Relaxed structures from a DFT study of a Si vacancy near the interface of SiO2 on Si(001) under 1.5% biaxial tension

They can include metastable forms and reference structures, such as a clean host or a free molecule. Learned potentials proposed many of the starting structures, and made any amorphous part.

A periodic cell (H6O69Si132, charge +3, net moment 1 μB), relaxed in r2SCAN:
207
Lattice="11.0519 0 0 0 11.0519 0 0.5807 0.1501 29.684" pbc="T T T"
O 2.856 8.331 0.174
O 8.46 2.751 0.275
Si 4.469 4.186 0.609
Si 1.695 7.226 0.573
Si 3.987 9.463 0.604
Si 1.311 1.285 0.672
Si 7.364 1.609 0.736
Si 7.583 7.507 0.727
Si 9.291 9.256 0.686
Si 9.581 3.833 0.829
Si 2.88 5.518 1.849
Si 8.447 5.617 1.948
Si 5.677 8.341 1.91
Si 2.869 0.038 1.957
Si 5.763 2.825 2.046
Si 0.093 8.347 1.952
Si 0.075 2.657 2.147
Si 8.437 11.021 2.072
Si 4.298 6.888 3.229
Si 4.297 1.41 3.29
Si 1.516 4.162 3.284
Si 9.862 6.904 3.337
Si 1.485 9.72 3.313
Si 7.085 4.242 3.361
Si 6.96 9.718 3.36
Si 9.785 1.316 3.472
Si 2.907 2.791 4.647
Si 2.906 8.289 4.618
Si 8.411 8.303 4.647
Si 5.633 0.049 4.713
Si 8.428 2.811 4.736
Si 0.169 5.533 4.693
Si 5.649 5.571 4.691
Si 0.146 11.023 4.773
Si 1.528 1.41 6.022
Si 7.019 1.423 6.047
Si 4.277 4.17 6.012
Si 1.539 6.919 6.018
Si 7.049 6.944 6.025
Si 9.78 9.647 6.045
Si 4.263 9.686 6.012
Si 9.838 4.183 6.066
Si 0.148 2.774 7.395
Si 5.656 2.804 7.382
Si 2.909 5.548 7.383
Si 8.415 5.581 7.413
Si 5.665 8.298 7.393
Si 11.181 8.297 7.388
Si 2.891 11.062 7.364
Si 8.445 11.08 7.387
Si 4.26 1.413 8.676
Si 9.809 1.403 8.746
Si 1.536 4.148 8.715
Si 7.058 4.158 8.728
Si 4.278 6.931 8.744
Si 1.515 9.679 8.706
Si 6.947 9.81 8.673
Si 9.861 6.903 8.751
Si 5.61 0.066 10.095
Si 2.908 2.76 10.081
Si 8.414 2.777 10.097
Si 5.665 5.522 10.057
Si 11.197 5.506 10.097
Si 2.877 8.309 10.078
Si 11.177 11.028 10.056
Si 9.779 9.607 11.342
Si 1.536 1.358 11.406
Si 6.98 1.435 11.436
Si 4.303 4.129 11.434
Si 9.825 4.129 11.441
Si 1.544 6.865 11.413
Si 4.226 9.731 11.415
Si 6.944 6.785 11.561
Si 8.301 10.95 12.625
Si 11.226 2.724 12.731
Si 11.101 8.162 12.686
Si 5.665 8.383 12.69
Si 2.955 5.513 12.763
Si 8.482 5.522 12.823
Si 2.877 11.082 12.838
Si 5.642 2.809 12.87
Si 9.754 1.269 13.872
Si 1.429 9.563 13.978
Si 1.582 4.103 14.084
Si 4.359 6.945 14.057
Si 6.998 9.662 14.124
Si 7.049 4.204 14.226
Si 9.811 6.889 14.224
Si 4.261 1.427 14.253
Si 11.035 10.892 15.237
Si 8.52 2.671 15.327
Si 2.853 8.26 15.34
Si 11.264 5.433 15.446
Si 5.846 5.836 15.52
Si 8.38 8.317 15.496
Si 5.66 11.055 15.52
Si 3.086 3.022 15.612
O 1.051 0.905 15.88
Si 10.266 3.644 16.6
Si 7.377 1.158 16.747
Si 4.26 4.7 16.727
Si 1.802 6.63 16.738
Si 4.068 9.736 16.692
Si 9.526 9.908 16.753
Si 0.835 2.001 17.063
O 2.346 2.617 17.062
Si 7.021 7.233 17.086
O 8.467 11.078 17.239
O 3.037 5.679 17.255
H 3.145 10.668 17.4
H 9.792 4.016 17.946
O 6.866 2.075 17.984
O 5.092 4.066 17.965
O 1.039 7.319 17.993
O 10.117 9.112 18.048
Si 5.473 8.654 18.192
O 11.388 1.176 18.35
Si 6.416 3.471 18.687
O 7.648 4.541 18.664
O 9.679 6.543 18.727
Si 10.743 7.784 18.77
Si 8.109 6.096 18.941
O 6.062 9.968 18.988
O 4.893 7.618 19.32
Si 11.146 1.199 19.959
O 5.971 3.142 20.179
O 9.55 1.145 20.291
O 11.173 8.24 20.252
O 0.78 2.565 20.454
O 7.84 6.371 20.519
Si 5.8 10.528 20.508
O 0.744 10.879 20.549
O 4.849 0.777 20.57
O 3.377 2.919 20.778
Si 4.684 7.772 20.938
Si 4.85 2.334 21.028
O 1.748 4.977 21.099
O 7.238 10.962 21.073
O 3.155 7.338 21.243
Si 11.126 9.553 21.216
Si 1.904 3.352 21.315
O 5.057 9.316 21.304
Si 8.773 0.232 21.404
O 9.562 9.874 21.507
O 5.651 6.794 21.775
Si 2.436 6.114 22.035
Si 7.131 6.182 21.98
O 7.079 4.622 22.439
O 5.345 2.54 22.554
O 0.841 9.225 22.589
O 8.838 1.025 22.798
O 1.631 2.892 22.834
O 3.59 5.309 22.839
O 1.405 6.721 23.118
O 7.872 7.04 23.135
Si 6.317 3.537 23.39
H 2.076 3.342 23.559
Si 0.721 8.063 23.708
O 10.234 7.742 24.005
O 7.324 2.599 24.247
Si 8.224 1.248 24.265
O 5.416 4.388 24.436
Si 4.024 5.195 24.378
Si 8.767 7.306 24.457
O 7.361 10.968 24.677
O 2.813 4.329 25.044
O 4.188 6.662 25.03
O 1.416 8.553 25.075
O 9.485 1.495 25.259
O 8.862 5.904 25.291
O 8.165 8.512 25.385
O 5.631 8.909 25.438
H 2.872 10.609 25.437
Si 7.06 9.68 25.629
O 0.821 2.753 25.867
Si 4.707 7.747 26.114
Si 2.245 9.471 26.116
Si 10.38 2.28 26.341
Si 2.102 3.634 26.311
O 9.588 3.659 26.732
Si 9.147 5.23 26.729
O 3.414 8.505 26.756
O 3.218 2.695 27.02
O 5.448 4.18 27.138
O 7.046 10.325 27.139
O 5.566 6.883 27.216
O 1.68 4.825 27.318
O 1.234 10.074 27.258
O 10.36 6.085 27.438
O 10.632 1.189 27.544
O 5.461 1.467 27.455
O 7.775 5.369 27.586
Si 4.674 2.862 27.689
Si 6.18 5.49 27.779
Si 6.261 0.241 28.159
Si 0.622 5.594 28.247
Si 11.286 10.91 28.213
O 10.149 9.893 28.819
O 1.435 6.806 28.973
H 7.867 7.405 28.984
O 5.211 10.367 28.998
O 7.335 0.95 29.156
O 4.494 3.168 29.289
O 11.135 4.53 29.344
H 2.431 2.352 29.35
O 5.89 5.423 29.397
O 1.007 0.304 29.577

A periodic cell (H6O69Si132, charge +4), relaxed in r2SCAN:
207
Lattice="11.0519 0 0 0 11.0519 0 0.5807 0.1501 29.684" pbc="T T T"
O 2.852 8.336 0.177
O 8.461 2.753 0.277
Si 4.465 4.185 0.591
Si 1.689 7.23 0.553
Si 3.985 9.468 0.591
Si 1.303 1.283 0.651
Si 7.363 1.61 0.72
Si 7.574 7.505 0.709
Si 9.281 9.254 0.664
Si 9.58 3.838 0.819
Si 2.878 5.52 1.85
Si 8.437 5.622 1.95
Si 0.08 8.35 1.949
Si 5.677 8.341 1.908
Si 2.861 0.044 1.954
Si 5.756 2.823 2.043
Si 0.081 2.66 2.143
Si 8.438 11.021 2.072
Si 4.293 6.893 3.222
Si 4.294 1.41 3.287
Si 1.512 4.169 3.283
Si 9.855 6.907 3.335
Si 1.481 9.718 3.3
Si 7.078 4.242 3.352
Si 6.96 9.717 3.356
Si 9.785 1.322 3.461
Si 2.903 2.796 4.647
Si 2.897 8.291 4.62
Si 5.63 0.05 4.713
Si 8.425 2.817 4.74
Si 0.164 5.538 4.695
Si 5.646 5.577 4.694
Si 8.408 8.306 4.652
Si 0.143 11.025 4.774
Si 1.526 1.413 6.019
Si 7.019 1.42 6.046
Si 4.275 4.172 6.011
Si 1.533 6.924 6.022
Si 7.049 6.942 6.026
Si 9.782 9.647 6.045
Si 4.262 9.686 6.01
Si 9.835 4.188 6.069
Si 0.147 2.777 7.399
Si 5.654 2.807 7.385
Si 2.905 5.551 7.387
Si 8.416 5.585 7.422
Si 5.658 8.295 7.39
Si 11.177 8.299 7.396
Si 2.889 11.066 7.365
Si 8.449 11.085 7.39
Si 4.258 1.416 8.678
Si 9.812 1.406 8.75
Si 1.533 4.151 8.721
Si 7.06 4.157 8.729
Si 4.278 6.93 8.746
Si 1.516 9.682 8.706
Si 6.939 9.817 8.662
Si 9.847 6.917 8.77
Si 5.608 0.069 10.098
Si 2.909 2.764 10.085
Si 8.414 2.779 10.104
Si 5.665 5.523 10.063
Si 11.194 5.509 10.102
Si 2.876 8.312 10.081
Si 11.183 11.034 10.061
Si 1.544 1.358 11.412
Si 6.982 1.435 11.439
Si 4.309 4.126 11.437
Si 9.829 4.128 11.448
Si 1.549 6.862 11.414
Si 9.799 9.619 11.362
Si 4.23 9.729 11.416
Si 6.952 6.782 11.562
Si 8.3 10.947 12.632
Si 11.23 2.723 12.739
Si 11.108 8.157 12.693
Si 5.671 8.379 12.692
Si 2.959 5.512 12.766
Si 8.486 5.519 12.828
Si 2.883 11.08 12.843
Si 5.646 2.807 12.875
Si 9.755 1.267 13.875
Si 1.438 9.559 13.981
Si 1.589 4.104 14.089
Si 4.361 6.942 14.06
Si 6.998 9.656 14.131
Si 7.055 4.201 14.23
Si 9.817 6.885 14.23
Si 4.27 1.423 14.256
Si 11.039 10.887 15.236
Si 8.526 2.669 15.334
Si 2.86 8.258 15.348
Si 11.267 5.429 15.454
Si 5.854 5.837 15.519
Si 8.377 8.305 15.497
Si 5.663 11.051 15.527
Si 3.089 3.016 15.615
O 1.05 0.902 15.878
Si 10.274 3.639 16.609
Si 4.263 4.7 16.738
Si 1.804 6.63 16.748
Si 4.068 9.737 16.699
Si 7.379 1.155 16.754
Si 9.526 9.9 16.764
Si 0.84 1.993 17.07
O 2.354 2.608 17.062
Si 7.023 7.228 17.1
O 8.47 11.073 17.237
O 3.04 5.677 17.256
H 3.14 10.667 17.402
O 6.873 2.075 17.987
H 9.795 4.014 17.953
O 5.104 4.068 17.964
O 1.043 7.318 18
O 10.123 9.107 18.05
Si 5.471 8.654 18.202
O 11.39 1.161 18.348
Si 6.425 3.47 18.697
O 7.656 4.539 18.663
O 9.685 6.541 18.73
Si 10.749 7.782 18.783
Si 8.118 6.09 18.954
O 6.06 9.971 18.987
O 4.89 7.616 19.321
Si 11.151 1.196 19.962
O 5.975 3.142 20.184
O 9.554 1.143 20.289
O 11.176 8.242 20.26
O 0.786 2.567 20.437
O 7.843 6.367 20.525
Si 5.802 10.529 20.512
O 4.853 0.778 20.57
O 0.75 10.879 20.555
O 3.38 2.922 20.773
Si 4.681 7.772 20.943
Si 4.851 2.335 21.033
O 1.748 4.979 21.092
O 7.244 10.959 21.067
O 3.153 7.341 21.243
Si 11.131 9.556 21.227
Si 1.905 3.354 21.307
O 5.059 9.315 21.303
Si 8.776 0.234 21.405
O 9.568 9.877 21.516
O 5.651 6.792 21.773
Si 2.434 6.114 22.032
Si 7.129 6.181 21.986
O 7.078 4.623 22.444
O 5.344 2.54 22.558
O 0.846 9.224 22.597
O 8.832 1.034 22.795
O 1.626 2.889 22.824
O 3.591 5.309 22.834
O 1.404 6.716 23.118
O 7.871 7.045 23.134
Si 6.315 3.537 23.395
H 2.071 3.337 23.55
Si 0.724 8.058 23.711
O 10.236 7.739 24.01
Si 8.22 1.25 24.262
O 7.32 2.6 24.255
O 5.413 4.389 24.439
Si 4.022 5.197 24.373
Si 8.767 7.306 24.455
O 7.36 10.967 24.673
O 2.808 4.333 25.039
O 4.183 6.662 25.031
O 1.419 8.543 25.081
O 9.481 1.492 25.26
O 8.854 5.901 25.287
O 8.166 8.51 25.386
O 5.631 8.91 25.432
H 2.869 10.61 25.434
Si 7.06 9.678 25.62
O 0.818 2.753 25.86
Si 4.707 7.749 26.109
Si 2.247 9.47 26.113
Si 10.378 2.28 26.334
Si 2.099 3.632 26.301
O 9.588 3.658 26.735
Si 9.144 5.228 26.721
O 3.419 8.509 26.76
O 3.215 2.692 27.011
O 5.446 4.182 27.137
O 7.045 10.32 27.134
O 5.567 6.886 27.215
O 1.679 4.816 27.321
O 1.238 10.072 27.262
O 10.356 6.087 27.431
O 10.634 1.194 27.544
O 5.462 1.469 27.451
O 7.776 5.367 27.588
Si 4.67 2.862 27.677
Si 6.18 5.492 27.768
Si 6.262 0.241 28.145
Si 0.62 5.597 28.232
Si 11.284 10.91 28.201
O 10.139 9.893 28.805
O 1.434 6.814 28.957
H 7.854 7.398 28.969
O 5.211 10.373 28.994
O 7.336 0.947 29.149
H 2.416 2.346 29.322
O 4.485 3.165 29.282
O 11.134 4.551 29.35
O 5.888 5.424 29.393
O 0.991 0.295 29.582

A periodic cell (H6O69Si132, charge -1, net moment 1 μB), relaxed in r2SCAN:
207
Lattice="11.0519 0 0 0 11.0519 0 0.5807 0.1501 29.684" pbc="T T T"
O 2.859 8.354 0.186
O 8.451 2.781 0.285
Si 1.701 7.251 0.646
Si 1.324 1.326 0.746
Si 4.472 4.218 0.687
Si 3.984 9.485 0.666
Si 7.362 1.64 0.803
Si 7.595 7.552 0.806
Si 9.309 9.3 0.772
Si 9.569 3.856 0.882
Si 2.881 5.549 1.889
Si 2.874 0.062 2.004
Si 8.458 5.645 1.991
Si 0.107 8.373 1.993
Si 5.673 8.38 1.961
Si 8.432 0.016 2.115
Si 5.772 2.859 2.084
Si 0.052 2.684 2.192
Si 4.302 1.445 3.339
Si 1.512 4.188 3.332
Si 4.299 6.924 3.295
Si 7.092 4.279 3.419
Si 9.871 6.937 3.388
Si 1.479 9.752 3.376
Si 6.96 9.759 3.414
Si 9.776 1.352 3.548
Si 2.904 2.818 4.684
Si 0.173 5.568 4.744
Si 5.658 5.604 4.735
Si 2.9 8.329 4.664
Si 8.418 8.339 4.691
Si 5.635 0.087 4.765
Si 8.431 2.864 4.795
Si 0.137 11.057 4.819
Si 4.277 4.2 6.05
Si 1.522 1.441 6.069
Si 7.043 1.456 6.1
Si 9.836 4.244 6.144
Si 1.531 6.971 6.078
Si 7.053 6.981 6.083
Si 4.256 9.717 6.063
Si 9.779 9.684 6.113
Si 5.661 2.838 7.406
Si 11.188 2.792 7.436
Si 2.907 5.578 7.41
Si 5.667 8.355 7.418
Si 2.863 11.086 7.41
Si 8.428 0.057 7.451
Si 8.451 5.676 7.503
Si 11.184 8.341 7.459
Si 4.24 1.458 8.694
Si 1.513 4.193 8.744
Si 9.867 1.373 8.818
Si 7.069 4.2 8.75
Si 4.294 6.956 8.76
Si 7.018 9.747 8.798
Si 1.46 9.759 8.806
Si 9.797 7.121 8.948
Si 5.573 0.083 10.036
Si 2.915 2.815 10.076
Si 8.427 2.774 10.081
Si 5.695 5.564 10.088
Si 11.175 5.552 10.094
Si 2.873 8.33 10.078
Si 11.093 10.978 10.279
Si 8.379 8.599 10.403
Si 1.563 1.364 11.341
Si 7.031 1.34 11.381
Si 4.361 4.127 11.405
Si 9.826 4.137 11.438
Si 1.578 6.843 11.412
Si 7.056 6.934 11.445
Si 4.253 9.726 11.413
Si 8.428 10.65 12.253
Si 11.234 2.682 12.686
Si 11.184 8.149 12.688
Si 5.614 8.295 12.702
Si 5.688 2.749 12.822
Si 2.983 5.466 12.762
Si 8.447 5.522 12.787
Si 2.891 11.084 12.802
Si 9.753 1.08 13.653
Si 1.479 9.53 13.96
Si 7.051 9.622 13.977
Si 1.579 4.061 14.055
Si 4.33 6.932 14.076
Si 4.291 1.399 14.216
Si 7.1 4.149 14.162
Si 9.839 6.862 14.163
Si 8.553 2.529 15.154
Si 11.035 10.837 15.153
Si 11.271 5.407 15.417
Si 2.855 8.236 15.373
Si 8.386 8.283 15.422
Si 5.733 11.013 15.428
Si 5.852 5.768 15.486
Si 3.092 2.985 15.578
O 1.004 0.858 15.866
Si 10.237 3.578 16.472
Si 4.136 9.719 16.649
Si 7.43 1.115 16.662
Si 4.266 4.656 16.697
Si 1.81 6.591 16.73
Si 9.53 9.857 16.677
Si 0.812 1.987 17.006
O 2.335 2.569 17.031
Si 7.027 7.203 17.031
O 8.496 11.032 17.23
O 3.051 5.638 17.258
H 3.267 10.69 17.379
H 9.658 3.907 17.793
O 6.921 2.061 17.906
O 5.081 4.014 17.967
O 1.058 7.235 18.035
O 10.142 9.067 17.993
Si 5.509 8.634 18.157
O 11.392 1.21 18.351
Si 6.433 3.426 18.627
O 7.639 4.524 18.686
O 9.678 6.507 18.74
Si 10.746 7.746 18.729
Si 8.094 6.089 18.901
O 6.118 9.92 19.019
O 4.905 7.617 19.318
Si 11.145 1.201 19.938
O 6.01 3.058 20.134
O 11.149 8.224 20.229
O 9.55 1.157 20.306
O 0.787 2.539 20.508
O 7.838 6.371 20.505
Si 5.812 10.501 20.504
O 0.725 10.868 20.528
O 4.833 0.735 20.576
O 3.398 2.91 20.76
Si 4.697 7.761 20.921
Si 4.871 2.304 20.989
O 1.76 4.957 21.128
O 7.224 10.989 21.11
Si 11.104 9.537 21.174
Si 1.934 3.331 21.324
O 3.167 7.328 21.25
O 5.072 9.298 21.325
Si 8.772 0.235 21.403
O 9.543 9.865 21.484
O 5.651 6.781 21.781
Si 2.441 6.114 22.044
Si 7.14 6.18 21.959
O 7.084 4.619 22.428
O 5.352 2.535 22.524
O 0.817 9.223 22.559
O 8.867 0.998 22.816
O 1.708 2.87 22.855
O 3.586 5.318 22.868
O 1.395 6.73 23.112
O 7.875 7.026 23.138
Si 6.317 3.529 23.367
H 2.133 3.349 23.575
Si 0.712 8.078 23.694
O 10.226 7.76 24.008
O 7.33 2.593 24.219
Si 8.241 1.25 24.274
O 5.416 4.368 24.424
Si 4.035 5.197 24.403
Si 8.759 7.314 24.467
O 7.372 10.979 24.701
O 4.223 6.666 25.043
O 1.418 8.584 25.047
O 2.82 4.347 25.076
O 9.497 1.529 25.261
O 8.874 5.924 25.311
O 8.152 8.525 25.386
O 5.627 8.93 25.472
H 2.875 10.614 25.463
Si 7.057 9.702 25.671
O 0.828 2.781 25.897
Si 4.71 7.755 26.145
Si 2.228 9.48 26.132
Si 10.386 2.3 26.371
Si 2.109 3.661 26.36
O 9.583 3.679 26.733
O 3.391 8.495 26.749
Si 9.158 5.256 26.763
O 3.231 2.723 27.049
O 5.455 4.203 27.154
O 5.569 6.897 27.239
O 1.201 10.08 27.247
O 7.042 10.358 27.164
O 1.68 4.859 27.344
O 10.379 6.103 27.45
O 10.627 1.192 27.544
O 5.461 1.487 27.487
O 7.776 5.397 27.593
Si 4.685 2.889 27.743
Si 6.182 5.505 27.829
Si 6.261 0.266 28.223
Si 0.625 5.615 28.308
Si 11.294 10.928 28.256
O 10.168 9.929 28.876
O 1.439 6.823 29.018
O 5.208 10.377 29.024
H 7.89 7.461 29.052
O 7.339 0.983 29.188
O 4.509 3.211 29.321
O 11.112 4.527 29.35
H 2.449 2.421 29.45
O 5.895 5.441 29.428
O 1.076 0.36 29.548

A periodic cell (H6O69Si132, charge -2), relaxed in r2SCAN:
207
Lattice="11.0519 0 0 0 11.0519 0 0.5807 0.1501 29.684" pbc="T T T"
O 2.817 8.287 0.183
O 8.416 2.704 0.284
Si 4.437 4.155 0.692
Si 1.663 7.183 0.655
Si 3.943 9.416 0.672
Si 1.285 1.253 0.766
Si 7.323 1.569 0.812
Si 7.541 7.461 0.811
Si 9.257 9.214 0.758
Si 9.533 3.778 0.887
Si 2.839 5.474 1.889
Si 8.412 5.554 2.002
Si 0.053 8.292 1.992
Si 5.621 8.299 1.969
Si 2.825 11.03 2.022
Si 5.726 2.782 2.087
Si 8.382 10.973 2.106
Si 11.058 2.602 2.206
Si 4.258 1.367 3.345
Si 1.474 4.11 3.331
Si 4.238 6.844 3.309
Si 7.052 4.174 3.439
Si 9.82 6.852 3.392
Si 1.419 9.661 3.386
Si 6.911 9.674 3.42
Si 9.732 1.234 3.541
Si 2.862 2.742 4.69
Si 0.12 5.47 4.74
Si 5.614 5.524 4.732
Si 2.813 8.232 4.688
Si 8.363 8.251 4.701
Si 8.373 2.702 4.798
Si 5.578 11.048 4.769
Si 11.134 10.954 4.846
Si 1.48 1.355 6.069
Si 4.237 4.127 6.051
Si 9.787 4.092 6.089
Si 1.429 6.875 6.119
Si 6.998 6.895 6.088
Si 4.192 9.626 6.053
Si 6.982 1.312 6.154
Si 9.713 9.582 6.15
Si 11.154 2.706 7.438
Si 5.615 2.757 7.409
Si 2.867 5.509 7.409
Si 8.399 5.484 7.409
Si 5.601 8.293 7.418
Si 2.826 11.011 7.41
Si 11.02 8.188 7.539
Si 8.328 10.916 7.544
Si 4.221 1.379 8.705
Si 1.508 4.104 8.736
Si 6.994 4.145 8.745
Si 9.754 1.318 8.79
Si 4.268 6.874 8.755
Si 1.427 9.626 8.757
Si 9.571 6.832 8.967
Si 6.962 9.475 8.964
Si 5.604 11.096 10.039
Si 2.926 2.777 10.083
Si 8.406 2.782 10.097
Si 11.184 5.482 10.052
Si 5.849 5.714 10.1
Si 2.885 8.304 10.077
Si 11.087 10.943 10.141
Si 7.772 7.677 10.701
Si 4.401 4.234 11.331
Si 9.588 9.457 11.347
Si 1.527 1.348 11.375
Si 6.985 1.412 11.416
Si 9.843 4.149 11.444
Si 1.516 6.88 11.388
Si 4.256 9.754 11.413
Si 5.908 8.41 12.41
Si 8.506 5.768 12.55
Si 11.269 2.757 12.706
Si 3.022 5.568 12.689
Si 11.14 8.25 12.686
Si 8.386 11.023 12.656
Si 2.91 0.072 12.81
Si 5.688 2.881 12.8
Si 9.792 1.353 13.884
Si 4.517 7.063 13.853
Si 1.646 4.156 14.021
Si 7.167 4.359 14.024
Si 1.494 9.597 13.957
Si 7.001 9.708 14.046
Si 9.855 6.902 14.146
Si 4.307 1.493 14.199
Si 2.982 8.299 15.236
Si 11.083 10.93 15.194
Si 8.55 2.806 15.264
Si 11.328 5.492 15.384
Si 5.891 5.882 15.384
Si 8.412 8.355 15.414
Si 5.707 11.113 15.468
Si 3.124 3.073 15.563
O 1.093 0.892 15.939
Si 10.314 3.721 16.552
Si 4.32 4.766 16.617
Si 1.887 6.689 16.631
Si 4.137 9.77 16.645
Si 7.431 1.24 16.657
Si 9.54 9.95 16.664
Si 0.864 2.071 17.02
O 2.378 2.679 17.035
Si 7.053 7.258 17.005
O 8.518 0.102 17.185
O 3.114 5.744 17.215
H 3.2 10.641 17.416
O 5.16 4.144 17.887
H 9.917 4.093 17.929
O 1.09 7.378 17.903
O 6.919 2.106 17.963
O 10.134 9.171 18.006
Si 5.527 8.667 18.126
O 0.377 1.304 18.373
Si 6.456 3.516 18.606
O 7.701 4.571 18.679
O 9.72 6.595 18.716
Si 10.79 7.835 18.662
Si 8.138 6.147 18.874
O 6.146 9.948 18.998
O 4.921 7.658 19.302
Si 11.145 1.256 19.947
O 5.961 3.189 20.107
O 11.238 8.275 20.169
O 9.548 1.188 20.306
O 4.862 0.795 20.508
O 7.879 6.401 20.492
Si 5.821 10.543 20.466
O 0.734 10.926 20.54
O 0.75 2.596 20.554
O 3.373 2.923 20.751
Si 4.868 2.358 20.944
Si 4.72 7.804 20.9
O 1.773 4.995 21.127
Si 11.122 9.565 21.133
O 7.224 11.019 21.105
Si 1.927 3.369 21.335
O 3.197 7.356 21.254
O 5.067 9.352 21.299
Si 8.779 0.232 21.378
O 9.545 9.857 21.404
O 5.684 6.833 21.764
Si 7.165 6.207 21.935
Si 2.464 6.144 22.041
O 7.085 4.647 22.419
O 5.356 2.558 22.483
O 0.791 9.243 22.543
O 8.889 0.938 22.824
O 1.714 2.916 22.87
O 3.595 5.33 22.871
O 1.414 6.761 23.104
O 7.907 7.034 23.127
Si 6.323 3.537 23.338
H 2.15 3.388 23.587
Si 0.717 8.103 23.683
O 10.245 7.758 24.04
O 7.335 2.577 24.169
Si 8.226 1.22 24.258
O 5.417 4.349 24.415
Si 4.032 5.173 24.406
Si 8.77 7.308 24.469
O 7.336 10.963 24.698
O 1.446 8.625 25.018
O 2.814 4.317 25.074
O 4.205 6.634 25.061
O 9.468 1.49 25.264
O 8.867 5.913 25.31
O 8.148 8.517 25.381
O 5.616 8.887 25.471
H 2.895 10.633 25.54
Si 7.037 9.678 25.667
O 0.805 2.736 25.88
Si 4.696 7.723 26.16
Si 2.229 9.478 26.152
Si 2.084 3.62 26.347
Si 10.364 2.259 26.368
O 9.565 3.644 26.717
Si 9.132 5.22 26.757
O 3.38 8.471 26.759
O 3.199 2.676 27.035
O 5.416 4.156 27.148
O 7.008 10.32 27.163
O 1.637 4.809 27.332
O 5.544 6.856 27.254
O 1.171 10.038 27.255
O 10.604 1.149 27.54
O 5.418 1.433 27.486
O 10.343 6.058 27.465
O 7.739 5.342 27.569
Si 4.648 2.839 27.74
Si 6.15 5.452 27.831
Si 6.216 0.212 28.23
Si 0.589 5.551 28.317
Si 11.252 10.877 28.264
O 10.123 9.869 28.863
O 1.407 6.755 29.02
O 5.167 10.316 29.025
H 7.829 7.369 29.059
O 7.296 0.929 29.187
O 4.466 3.16 29.313
O 11.075 4.453 29.346
O 5.87 5.372 29.427
H 2.424 2.337 29.466
O 1.024 0.3 29.56
